Relaxed surfaces of KSnMgNaSe4 (I-4)

Miller indices refer to the conventional cell with roughly a = 7.2 Å, c = 9.4 Å. A slab's termination, or an adsorbate's site, needn't be the most stable one. Unless it was free, the lattice is the bulk crystal's, which may come from another functional.

A (114) slab (6 K, 6 Mg, 6 Na, 24 Se and 6 Sn atoms), relaxed in r2SCAN+rVV10 with the first 20 atoms held:
48
Lattice="10.2664 0 0 5.1332 11.1618 0 0 0 27.3002" pbc="T T F"
Se 5.302 7.391 11.462
Se 10.098 6.579 11.809
Sn 5.133 9.878 11.877
K 10.266 9.878 11.877
Mg 2.567 1.937 12.884
Na 7.7 1.937 12.884
Se 7.258 10.566 13.059
Se 13.275 10.256 13.192
Se 10.435 2.67 13.477
Se 4.965 1.857 13.823
K 5.133 5.157 13.891
Sn 10.266 5.157 13.891
Na 7.7 8.377 14.899
Mg 12.833 8.377 14.899
Se 12.391 5.845 15.074
Se 8.141 5.535 15.206
Se 10.435 9.11 15.491
Se 4.965 8.298 15.838
Sn 5.133 0.436 15.906
K 10.266 0.436 15.906
Se 5.011 4.736 7.486
Sn 10.164 9.467 7.704
K 5.134 7.952 8.092
Se 12.227 8.459 9.004
Se 8.154 8.703 9.191
Se 5.553 0.827 9.319
Sn 5.219 3.473 9.532
Mg 12.841 10.763 9.633
Se 10.099 0.197 9.773
Na 2.697 0.389 9.807
K 10.094 3.554 10.119
Se 2.951 3.368 10.767
Mg 7.721 6.719 10.815
Na 12.857 6.346 10.9
Se 7.106 4.163 11.091
Se 7.282 1.112 16.968
Se 3.03 1.091 17.114
Mg 7.752 3.65 17.06
Na 2.769 4.022 17.585
Se 10.201 3.134 17.896
Se 5.542 4.665 17.866
K 10.149 6.814 17.947
Sn 5.144 7.159 18.123
Mg 6.97 10.75 18.716
Na 13.216 10.307 18.908
Se 7.226 8.295 19.112
Se 13.199 7.475 19.215
Se 10.191 1.194 19.34
